Relaxed structures: Fm-3m LaMg3(100) on Pm-3m ScPd3(100)

5 cells of LaMg3(100) on 9 of ScPd3(100), with [031] along [010]; the film is strained by +0.7% and +0.7% in the plane and −0.6% along its normal. The learned potential PET-MAD placed the film on the substrate, for up to three pairs of terminations. DFT then relaxed up to 6 Å on each side of the interface, with the rest of the substrate held and the rest of the film rigid, and the same atoms of each slab alone.

The interface (20 La, 60 Mg, 81 Pd and 27 Sc atoms), relaxed in r2SCAN+rVV10:
188
Lattice="11.8972 0 0 0 11.8972 0 0 0 38.4" pbc="T T F"
Sc 0 0 6.91
Sc 3.966 0 6.91
Sc 7.932 0 6.91
Pd 1.978 1.98 6.915
Pd 5.943 1.98 6.915
Pd 9.909 1.98 6.915
Sc 0 3.966 6.91
Sc 3.966 3.966 6.91
Sc 7.932 3.966 6.91
Pd 1.978 5.946 6.915
Pd 5.943 5.946 6.915
Pd 9.909 5.946 6.915
Sc 0 7.931 6.91
Sc 3.966 7.931 6.91
Sc 7.932 7.931 6.91
Pd 1.978 9.912 6.915
Pd 5.943 9.912 6.915
Pd 9.909 9.912 6.915
Pd 1.982 -0.001 8.831
Pd 5.948 -0.001 8.831
Pd 9.914 -0.001 8.831
Pd 3.964 1.98 8.831
Pd 7.93 1.98 8.831
Pd 11.896 1.98 8.831
Pd 1.982 3.965 8.831
Pd 5.948 3.965 8.831
Pd 9.914 3.965 8.831
Pd 3.964 5.946 8.831
Pd 7.93 5.946 8.831
Pd 11.896 5.946 8.831
Pd 1.982 7.931 8.831
Pd 5.948 7.931 8.831
Pd 9.914 7.931 8.831
Pd 3.964 9.912 8.831
Pd 7.93 9.912 8.831
Pd 11.896 9.912 8.831
Pd 1.982 1.984 10.823
Pd 5.948 1.984 10.823
Pd 9.914 1.984 10.823
Sc 0 3.964 10.845
Sc 3.966 3.964 10.845
Sc 7.931 3.964 10.845
Pd 1.982 5.95 10.823
Pd 5.948 5.95 10.823
Pd 9.914 5.95 10.823
Sc 0 7.93 10.845
Sc 3.966 7.93 10.845
Sc 7.931 7.93 10.845
Pd 1.982 9.915 10.823
Pd 5.948 9.915 10.823
Pd 9.914 9.915 10.823
Sc 0 11.895 10.845
Sc 3.966 11.895 10.845
Sc 7.931 11.895 10.845
Pd 1.977 0.012 12.822
Pd 0.001 1.975 12.834
Pd 3.951 1.973 12.81
Pd 7.947 1.968 12.805
Pd 1.967 3.951 12.808
Pd 5.956 3.965 12.796
Pd 9.921 3.951 12.83
Pd 7.953 5.944 12.807
Pd 11.878 5.94 12.807
Pd 3.962 5.964 12.786
Pd 1.972 7.947 12.798
Pd 9.916 7.931 12.811
Pd 5.955 7.956 12.79
Pd 0.002 9.923 12.811
Pd 3.956 9.929 12.798
Pd 7.931 9.923 12.817
Pd 5.947 11.885 12.804
Pd 9.923 11.894 12.814
Pd 5.941 1.949 14.743
Sc 7.947 3.913 14.744
Sc 3.953 3.978 14.672
Pd 1.961 5.954 14.726
Pd 5.969 6.004 14.72
Sc 11.884 7.931 14.731
Sc 3.957 8.001 14.73
Sc 7.953 7.953 14.747
Sc 0.009 0.002 14.797
Pd 9.925 1.945 14.845
Sc 11.883 3.948 14.796
Pd 9.921 5.93 14.842
Pd 5.907 9.931 14.822
Pd 9.922 9.912 14.788
Pd 1.99 9.954 14.807
Sc 3.964 11.878 14.774
Sc 7.942 11.891 14.753
Pd 1.986 1.98 14.864
Pd 5.916 4.002 16.561
Pd 3.983 6.013 16.578
Pd 0.072 5.982 16.744
Pd 7.858 5.95 16.724
Pd 1.994 7.944 16.668
Pd 7.877 9.907 16.745
Pd 5.926 0.044 16.786
Pd 0.023 1.905 16.841
Pd 7.846 1.879 16.759
Pd 4.064 2.048 16.776
Pd 9.845 3.884 16.843
Pd 2.05 4.08 16.761
Pd 5.93 7.943 16.778
Pd 9.9 7.978 16.797
Pd 0.024 9.891 16.799
Pd 9.915 11.749 16.827
Pd 3.925 9.946 16.934
Pd 2.078 11.877 16.873
Mg 9.915 5.945 18.327
Mg 9.834 1.76 18.437
Mg 2.139 2.133 18.417
Mg 7.548 3.836 18.407
Mg 0.038 4.028 18.448
Mg 4.193 4.34 18.416
Mg 3.859 7.761 18.416
Mg 0.28 7.958 18.536
Mg 6.004 10.121 18.577
Mg 9.519 9.714 18.711
La 0.391 11.391 19.04
La 7.117 7.23 19.116
La 5.111 1.233 19.268
Mg 8.248 0.126 20.385
Mg 3.424 9.799 20.38
La 2.109 5.866 20.459
Mg 0.826 2.554 20.921
La 9.431 3.719 20.9
Mg 5.838 4.671 20.853
Mg 10.536 7.114 20.871
Mg 5.961 10.592 21.936
Mg 4.79 7.381 22.007
Mg 0.918 8.75 21.989
Mg 9.377 9.637 22.035
Mg 2.346 0.17 22.08
Mg 10.653 0.853 22.146
Mg 3.522 3.265 22.097
Mg 6.788 2.222 22.244
Mg 8.045 6.288 22.326
Mg 11.824 4.89 22.562
La 8.177 0.067 24.201
Mg 4.608 1.257 24.201
La 1.039 2.447 24.201
Mg 9.367 3.636 24.201
La 5.798 4.826 24.201
Mg 2.229 6.016 24.201
La 10.557 7.206 24.201
Mg 6.987 8.395 24.201
La 3.418 9.585 24.201
Mg 11.746 10.775 24.201
Mg 2.229 0.067 26.058
Mg 10.557 1.257 26.058
Mg 6.987 2.447 26.058
Mg 3.418 3.636 26.058
Mg 11.746 4.826 26.058
Mg 8.177 6.016 26.058
Mg 4.608 7.206 26.058
Mg 1.039 8.395 26.058
Mg 9.367 9.585 26.058
Mg 5.798 10.775 26.058
Mg 8.182 0.068 27.9
La 4.604 1.258 27.851
Mg 1.043 2.447 27.9
La 9.363 3.638 27.851
Mg 5.802 4.827 27.9
La 2.224 6.017 27.851
Mg 10.561 7.206 27.9
La 6.983 8.397 27.851
Mg 3.423 9.586 27.9
La 11.742 10.776 27.851
Mg 2.227 0.068 29.707
Mg 10.568 1.262 29.709
Mg 6.985 2.447 29.707
Mg 3.429 3.642 29.709
Mg 11.744 4.827 29.707
Mg 8.188 6.021 29.709
Mg 4.606 7.206 29.707
Mg 1.05 8.401 29.709
Mg 9.365 9.586 29.707
Mg 5.809 10.78 29.709
Mg 4.609 1.256 31.351
Mg 9.367 3.635 31.351
Mg 2.229 6.014 31.351
Mg 6.988 8.394 31.351
Mg 11.747 10.773 31.351
La 8.182 0.072 31.614
La 1.044 2.451 31.614
La 5.802 4.831 31.614
La 10.561 7.21 31.614
La 3.423 9.589 31.614

The strained slab of Fm-3m LaMg3(100) alone (20 La and 60 Mg atoms), relaxed in r2SCAN+rVV10:
80
Lattice="11.8972 0 0 0 11.8972 0 0 0 26.88" pbc="T T F"
Mg 2.216 0.11 6.874
Mg 10.545 1.304 6.874
Mg 6.974 2.49 6.874
Mg 3.407 3.683 6.874
Mg 11.733 4.869 6.874
Mg 8.166 6.062 6.874
Mg 4.595 7.249 6.874
Mg 1.027 8.442 6.874
Mg 9.354 9.628 6.874
Mg 5.786 10.821 6.874
Mg 8.166 0.112 8.82
Mg 1.027 2.491 8.82
Mg 5.786 4.871 8.82
Mg 10.545 7.25 8.82
Mg 3.407 9.63 8.82
La 4.595 1.303 8.905
La 9.354 3.682 8.905
La 2.216 6.062 8.905
La 6.975 8.441 8.905
La 11.734 10.821 8.905
Mg 2.217 0.112 10.711
Mg 10.544 1.303 10.711
Mg 6.976 2.492 10.711
Mg 3.405 3.682 10.711
Mg 11.734 4.871 10.711
Mg 8.164 6.062 10.711
Mg 4.596 7.251 10.711
Mg 1.026 8.441 10.711
Mg 9.355 9.63 10.711
Mg 5.785 10.821 10.711
La 8.164 0.113 12.525
Mg 4.595 1.302 12.525
La 1.026 2.492 12.525
Mg 9.354 3.682 12.525
La 5.785 4.871 12.525
Mg 2.216 6.061 12.525
La 10.544 7.251 12.525
Mg 6.975 8.441 12.525
La 3.405 9.63 12.525
Mg 11.733 10.82 12.525
Mg 2.216 0.113 14.382
Mg 10.544 1.302 14.382
Mg 6.975 2.492 14.382
Mg 3.405 3.682 14.382
Mg 11.733 4.871 14.382
Mg 8.164 6.061 14.382
Mg 4.595 7.251 14.382
Mg 1.026 8.441 14.382
Mg 9.354 9.63 14.382
Mg 5.785 10.82 14.382
Mg 8.169 0.113 16.224
La 4.591 1.304 16.175
Mg 1.03 2.493 16.224
La 9.35 3.683 16.175
Mg 5.789 4.872 16.224
La 2.212 6.062 16.175
Mg 10.548 7.252 16.224
La 6.97 8.442 16.175
Mg 3.41 9.631 16.224
La 11.729 10.821 16.175
Mg 2.214 0.113 18.031
Mg 10.555 1.308 18.033
Mg 6.973 2.493 18.031
Mg 3.416 3.687 18.033
Mg 11.731 4.872 18.031
Mg 8.175 6.067 18.033
Mg 4.593 7.251 18.031
Mg 1.037 8.446 18.033
Mg 9.352 9.631 18.031
Mg 5.796 10.825 18.033
Mg 4.596 1.301 19.676
Mg 9.355 3.68 19.676
Mg 2.216 6.06 19.676
Mg 6.975 8.439 19.676
Mg 11.734 10.819 19.676
La 8.169 0.117 19.938
La 1.031 2.496 19.938
La 5.79 4.876 19.938
La 10.548 7.255 19.938
La 3.41 9.635 19.938

The interface (20 La, 60 Mg, 81 Pd and 27 Sc atoms), relaxed in r2SCAN+rVV10:
188
Lattice="11.8972 0 0 0 11.8972 0 0 0 38.4" pbc="T T F"
Sc 0 0 6.718
Sc 3.966 0 6.718
Sc 7.932 0 6.718
Pd 1.978 1.98 6.722
Pd 5.943 1.98 6.722
Pd 9.909 1.98 6.722
Sc 0 3.966 6.718
Sc 3.966 3.966 6.718
Sc 7.932 3.966 6.718
Pd 1.978 5.946 6.722
Pd 5.943 5.946 6.722
Pd 9.909 5.946 6.722
Sc 0 7.931 6.718
Sc 3.966 7.931 6.718
Sc 7.932 7.931 6.718
Pd 1.978 9.912 6.722
Pd 5.943 9.912 6.722
Pd 9.909 9.912 6.722
Pd 1.982 -0.001 8.639
Pd 5.948 -0.001 8.639
Pd 9.914 -0.001 8.639
Pd 3.964 1.98 8.639
Pd 7.93 1.98 8.639
Pd 11.896 1.98 8.639
Pd 1.982 3.965 8.639
Pd 5.948 3.965 8.639
Pd 9.914 3.965 8.639
Pd 3.964 5.946 8.639
Pd 7.93 5.946 8.639
Pd 11.896 5.946 8.639
Pd 1.982 7.931 8.639
Pd 5.948 7.931 8.639
Pd 9.914 7.931 8.639
Pd 3.964 9.912 8.639
Pd 7.93 9.912 8.639
Pd 11.896 9.912 8.639
Pd 1.982 1.984 10.631
Pd 5.948 1.984 10.631
Pd 9.914 1.984 10.631
Pd 1.982 5.95 10.631
Pd 5.948 5.95 10.631
Pd 9.914 5.95 10.631
Pd 1.982 9.915 10.631
Pd 5.948 9.915 10.631
Pd 9.914 9.915 10.631
Sc 0 3.964 10.653
Sc 3.966 3.964 10.653
Sc 7.931 3.964 10.653
Sc 0 7.93 10.653
Sc 3.966 7.93 10.653
Sc 7.931 7.93 10.653
Sc 0 11.895 10.653
Sc 3.966 11.895 10.653
Sc 7.931 11.895 10.653
Pd 5.93 0.004 12.614
Pd 9.921 0.007 12.616
Pd 0.003 2.002 12.616
Pd 3.957 1.97 12.618
Pd 7.948 1.988 12.621
Pd 1.968 3.976 12.62
Pd 5.964 3.959 12.616
Pd 9.916 3.966 12.628
Pd 7.93 5.931 12.611
Pd 11.882 5.945 12.62
Pd 3.974 5.966 12.618
Pd 2.001 7.931 12.613
Pd 5.944 7.949 12.621
Pd 9.907 7.93 12.613
Pd 0.004 9.909 12.615
Pd 3.965 9.915 12.628
Pd 7.927 9.925 12.614
Pd 1.987 11.883 12.621
Sc 11.889 0 14.473
Sc 3.967 3.975 14.466
Sc 7.945 7.936 14.465
Sc 11.895 7.944 14.464
Sc 7.933 11.891 14.479
Pd 1.97 1.98 14.593
Pd 5.952 1.972 14.587
Pd 9.979 2.03 14.649
Sc 7.96 3.903 14.633
Sc 11.873 4.032 14.636
Pd 9.85 5.908 14.644
Pd 1.98 5.971 14.593
Pd 5.97 5.95 14.586
Sc 4.027 7.961 14.636
Pd 2.025 9.851 14.648
Pd 9.91 9.922 14.643
Pd 5.904 9.983 14.644
Sc 3.899 11.874 14.632
Pd 3.875 2.084 16.548
Pd 11.754 6.317 16.541
Pd 6.301 8.057 16.524
Pd 5.782 0.146 16.586
Pd 10.231 0.055 16.614
Pd 8.062 1.637 16.552
Pd 0.151 2.151 16.595
Pd 5.871 3.875 16.551
Pd 2.071 4.077 16.558
Pd 7.8 5.788 16.596
Pd 4.076 5.879 16.555
Pd 2.148 7.793 16.607
Pd 9.591 7.904 16.609
Pd 0.032 9.587 16.606
Pd 7.879 10.228 16.621
Pd 1.615 11.75 16.557
Pd 9.928 3.975 16.848
Pd 3.962 9.932 16.848
La 3.159 0.448 18.506
La 7.55 3.203 18.51
La 0.408 4.8 18.516
La 4.778 7.58 18.508
La 9.918 9.954 18.478
Mg 3.977 4.007 18.644
Mg 10.819 1.634 18.768
Mg 9.005 6.39 18.774
Mg 1.61 9.078 18.755
Mg 6.361 10.894 18.787
Mg 8.628 0.504 20.549
Mg 11.234 7.53 20.53
Mg 7.482 8.671 20.546
Mg 0.457 11.272 20.537
Mg 9.919 4.023 20.643
Mg 6.326 5.375 20.648
Mg 2.614 6.369 20.646
Mg 3.979 9.972 20.643
Mg 5.325 1.676 20.653
Mg 1.641 2.659 20.656
La 11.076 1.635 22.423
La 3.978 4.027 22.384
La 8.78 6.423 22.428
La 1.579 8.827 22.431
Mg 9.927 9.971 22.416
La 6.373 11.121 22.433
Mg 2.836 0.441 22.495
Mg 7.556 2.885 22.493
Mg 0.397 5.164 22.491
Mg 5.114 7.603 22.491
Mg 8.736 0.457 24.321
Mg 5.167 1.647 24.321
Mg 1.598 2.836 24.321
Mg 9.926 4.026 24.321
Mg 6.357 5.216 24.321
Mg 2.788 6.405 24.321
Mg 11.116 7.595 24.321
Mg 7.546 8.785 24.321
Mg 3.977 9.975 24.321
Mg 0.408 11.164 24.321
La 2.788 0.457 26.178
Mg 11.116 1.647 26.178
La 7.546 2.836 26.178
Mg 3.977 4.026 26.178
La 0.408 5.216 26.178
Mg 8.736 6.405 26.178
La 5.167 7.595 26.178
Mg 1.598 8.785 26.178
La 9.926 9.975 26.178
Mg 6.357 11.164 26.178
Mg 8.742 0.457 27.98
Mg 5.169 1.647 27.979
Mg 1.604 2.837 27.98
Mg 9.928 4.027 27.979
Mg 6.363 5.216 27.98
Mg 2.79 6.406 27.979
Mg 11.122 7.596 27.98
Mg 7.549 8.786 27.979
Mg 3.983 9.975 27.98
Mg 0.41 11.165 27.979
Mg 2.789 0.453 29.838
La 11.117 1.648 29.804
Mg 7.548 2.832 29.838
La 3.979 4.027 29.804
Mg 0.41 5.212 29.838
La 8.738 6.407 29.804
Mg 5.169 7.591 29.838
La 1.6 8.786 29.804
Mg 9.928 9.971 29.838
La 6.359 11.166 29.804
Mg 8.736 0.45 31.755
Mg 5.171 1.646 31.758
Mg 1.597 2.829 31.755
Mg 9.93 4.026 31.758
Mg 6.356 5.209 31.755
Mg 2.792 6.405 31.758
Mg 11.115 7.588 31.755
Mg 7.551 8.785 31.758
Mg 3.977 9.968 31.755
Mg 0.412 11.164 31.758

The strained slab of Fm-3m LaMg3(100) alone (20 La and 60 Mg atoms), relaxed in r2SCAN+rVV10:
80
Lattice="11.8972 0 0 0 11.8972 0 0 0 26.88" pbc="T T F"
La 2.792 0.484 6.876
La 7.548 2.862 6.875
La 0.411 5.24 6.875
La 5.17 7.616 6.875
La 9.929 9.998 6.876
Mg 11.12 1.668 7.1
Mg 3.982 4.047 7.101
Mg 8.74 6.426 7.101
Mg 1.601 8.805 7.099
Mg 6.36 11.186 7.099
Mg 8.738 0.482 8.795
Mg 5.173 1.669 8.797
Mg 1.599 2.861 8.797
Mg 9.93 4.048 8.796
Mg 6.359 5.239 8.799
Mg 2.792 6.428 8.796
Mg 11.118 7.619 8.796
Mg 7.55 8.806 8.796
Mg 3.98 9.998 8.794
Mg 0.413 11.186 8.794
Mg 2.791 0.479 10.633
Mg 7.55 2.859 10.634
Mg 0.411 5.239 10.634
Mg 5.17 7.618 10.634
Mg 9.929 9.998 10.632
La 11.119 1.668 10.661
La 3.98 4.048 10.662
La 8.74 6.428 10.661
La 1.601 8.807 10.661
La 6.36 11.186 10.661
Mg 8.74 0.478 12.496
Mg 5.17 1.668 12.496
Mg 1.601 2.858 12.496
Mg 9.929 4.048 12.496
Mg 6.36 5.237 12.496
Mg 2.791 6.427 12.496
Mg 11.119 7.617 12.496
Mg 7.55 8.806 12.496
Mg 3.981 9.996 12.496
Mg 0.412 11.186 12.496
La 2.791 0.478 14.352
Mg 11.119 1.668 14.352
La 7.55 2.858 14.352
Mg 3.981 4.048 14.352
La 0.412 5.237 14.352
Mg 8.74 6.427 14.352
La 5.17 7.617 14.352
Mg 1.601 8.806 14.352
La 9.929 9.996 14.352
Mg 6.36 11.186 14.352
Mg 8.745 0.479 16.155
Mg 5.173 1.669 16.153
Mg 1.607 2.858 16.155
Mg 9.932 4.048 16.153
Mg 6.366 5.237 16.155
Mg 2.793 6.428 16.153
Mg 11.125 7.617 16.155
Mg 7.552 8.807 16.153
Mg 3.987 9.996 16.155
Mg 0.414 11.187 16.153
Mg 2.793 0.474 18.012
La 11.121 1.669 17.978
Mg 7.552 2.854 18.012
La 3.983 4.049 17.978
Mg 0.414 5.233 18.012
La 8.742 6.428 17.978
Mg 5.172 7.613 18.012
La 1.603 8.808 17.978
Mg 9.931 9.992 18.012
La 6.362 11.187 17.978
Mg 8.739 0.471 19.929
Mg 5.175 1.668 19.932
Mg 1.601 2.851 19.929
Mg 9.934 4.047 19.932
Mg 6.36 5.23 19.929
Mg 2.795 6.427 19.932
Mg 11.119 7.61 19.929
Mg 7.554 8.806 19.932
Mg 3.98 9.989 19.929
Mg 0.416 11.186 19.932

The interface (20 La, 60 Mg, 81 Pd and 27 Sc atoms), relaxed in r2SCAN+rVV10:
188
Lattice="11.8972 0 0 0 11.8972 0 0 0 38.4" pbc="T T F"
Pd 1.98 0.001 6.741
Pd 5.946 0.001 6.741
Pd 9.912 0.001 6.741
Pd 3.965 1.983 6.741
Pd 7.93 1.983 6.741
Pd 11.896 1.983 6.741
Pd 1.98 3.967 6.741
Pd 5.946 3.967 6.741
Pd 9.912 3.967 6.741
Pd 3.965 5.949 6.741
Pd 7.93 5.949 6.741
Pd 11.896 5.949 6.741
Pd 1.98 7.932 6.741
Pd 5.946 7.932 6.741
Pd 9.912 7.932 6.741
Pd 3.965 9.915 6.741
Pd 7.93 9.915 6.741
Pd 11.896 9.915 6.741
Sc 0 0.001 8.598
Sc 3.966 0.001 8.598
Sc 7.932 0.001 8.598
Sc 0 3.966 8.598
Sc 3.966 3.966 8.598
Sc 7.932 3.966 8.598
Sc 0 7.932 8.598
Sc 3.966 7.932 8.598
Sc 7.932 7.932 8.598
Pd 1.982 1.985 8.671
Pd 5.948 1.985 8.671
Pd 9.913 1.985 8.671
Pd 1.982 5.95 8.671
Pd 5.948 5.95 8.671
Pd 9.913 5.95 8.671
Pd 1.982 9.916 8.671
Pd 5.948 9.916 8.671
Pd 9.913 9.916 8.671
Pd 1.982 0 10.63
Pd 5.947 0 10.63
Pd 9.913 0 10.63
Pd 0 1.983 10.63
Pd 3.965 1.983 10.63
Pd 7.931 1.983 10.63
Pd 1.982 3.966 10.63
Pd 5.947 3.966 10.63
Pd 9.913 3.966 10.63
Pd 0 5.949 10.63
Pd 3.965 5.949 10.63
Pd 7.931 5.949 10.63
Pd 1.982 7.932 10.63
Pd 5.947 7.932 10.63
Pd 9.913 7.932 10.63
Pd 0 9.915 10.63
Pd 3.965 9.915 10.63
Pd 7.931 9.915 10.63
Sc 3.982 0.005 12.539
Sc 11.883 0.008 12.531
Sc 3.986 3.946 12.519
Sc 7.932 3.946 12.537
Sc 11.874 3.96 12.511
Sc 3.987 7.936 12.507
Sc 11.884 7.947 12.509
Sc 7.926 7.951 12.546
Sc 7.929 0.001 12.557
Pd 1.993 1.957 12.595
Pd 5.972 1.968 12.631
Pd 9.895 1.978 12.626
Pd 1.983 5.946 12.598
Pd 5.975 5.939 12.596
Pd 9.887 5.947 12.598
Pd 1.995 9.943 12.591
Pd 5.961 9.936 12.631
Pd 9.886 9.938 12.629
Pd 1.993 3.917 14.51
Pd 11.847 5.933 14.522
Pd 4.019 5.956 14.517
Pd 1.982 7.97 14.505
Pd 1.991 0.011 14.595
Pd 3.999 1.945 14.613
Pd 11.895 2.017 14.591
Pd 5.94 3.94 14.632
Pd 9.886 3.94 14.626
Pd 7.924 5.905 14.584
Pd 9.928 7.936 14.587
Pd 5.956 7.954 14.599
Pd 3.982 9.893 14.61
Pd 11.885 9.956 14.55
Pd 9.893 0.054 14.656
Pd 7.923 1.996 14.691
Pd 7.924 9.939 14.678
Pd 5.966 11.888 14.682
Pd 1.992 5.942 16.322
Sc 7.984 7.82 16.339
Sc 0.008 0.154 16.385
Sc 0.053 4.032 16.378
Sc 3.894 3.996 16.371
Sc 0.067 7.885 16.368
Sc 3.897 7.88 16.386
Sc 3.97 11.735 16.419
Sc 7.904 0.105 16.516
Sc 7.818 3.954 16.488
Pd 2.084 1.985 16.635
Pd 9.908 5.881 16.633
Pd 5.922 5.99 16.613
Pd 1.867 9.918 16.578
Pd 9.997 9.937 16.574
Pd 5.826 1.97 16.802
Pd 6.002 9.854 16.82
Pd 9.976 2.073 16.857
Mg 8.335 9.799 18.529
Mg 11.663 10.119 18.65
Mg 3.989 1.742 18.732
Mg 9.836 4.099 18.735
Mg 5.955 7.912 18.668
Mg 0.704 2.312 18.849
Mg 1.781 6.151 18.803
Mg 5.357 4.873 18.897
Mg 10.299 7.294 18.863
Mg 2.996 9.569 18.876
La 9.785 0.911 19.785
La 5.713 10.944 20.127
Mg 6.598 2.54 20.521
Mg 1.882 0.042 20.638
La 7.867 6.103 20.669
La 2.922 3.75 20.914
Mg 11.556 4.991 20.93
Mg 4.132 7.181 20.89
La 0.746 8.376 21.072
Mg 9.189 9.45 21.108
Mg 0.359 2.272 22.312
Mg 9.129 3.475 22.292
Mg 4.326 1.19 22.4
Mg 3.345 9.754 22.438
Mg 7.872 0.11 22.463
Mg 5.501 4.848 22.519
Mg 6.555 8.533 22.457
Mg 11.34 11.034 22.467
Mg 10.177 7.142 22.691
Mg 1.908 6.042 22.766
La 1.898 0.085 24.435
Mg 10.226 1.274 24.435
La 6.657 2.464 24.435
Mg 3.087 3.654 24.435
La 11.415 4.843 24.435
Mg 7.846 6.033 24.435
La 4.277 7.223 24.435
Mg 0.708 8.413 24.435
La 9.036 9.602 24.435
Mg 5.467 10.792 24.435
Mg 7.846 0.085 26.291
Mg 4.277 1.274 26.291
Mg 0.708 2.464 26.291
Mg 9.036 3.654 26.291
Mg 5.467 4.843 26.291
Mg 1.898 6.033 26.291
Mg 10.226 7.223 26.291
Mg 6.657 8.413 26.291
Mg 3.087 9.602 26.291
Mg 11.415 10.792 26.291
Mg 1.902 0.085 28.134
La 10.222 1.276 28.084
Mg 6.661 2.465 28.134
La 3.083 3.655 28.084
Mg 11.42 4.844 28.134
La 7.842 6.035 28.084
Mg 4.282 7.224 28.134
La 0.704 8.414 28.084
Mg 9.04 9.603 28.134
La 5.463 10.794 28.084
Mg 7.844 0.085 29.94
Mg 4.288 1.28 29.942
Mg 0.706 2.465 29.94
Mg 9.047 3.659 29.942
Mg 5.465 4.844 29.94
Mg 1.909 6.039 29.942
Mg 10.224 7.223 29.94
Mg 6.667 8.418 29.942
Mg 3.085 9.603 29.94
Mg 11.426 10.797 29.942
Mg 10.226 1.273 31.585
Mg 3.088 3.652 31.585
Mg 7.847 6.032 31.585
Mg 0.709 8.411 31.585
Mg 5.467 10.791 31.585
La 1.902 0.089 31.847
La 6.661 2.469 31.847
La 11.42 4.848 31.847
La 4.282 7.227 31.847
La 9.041 9.607 31.847
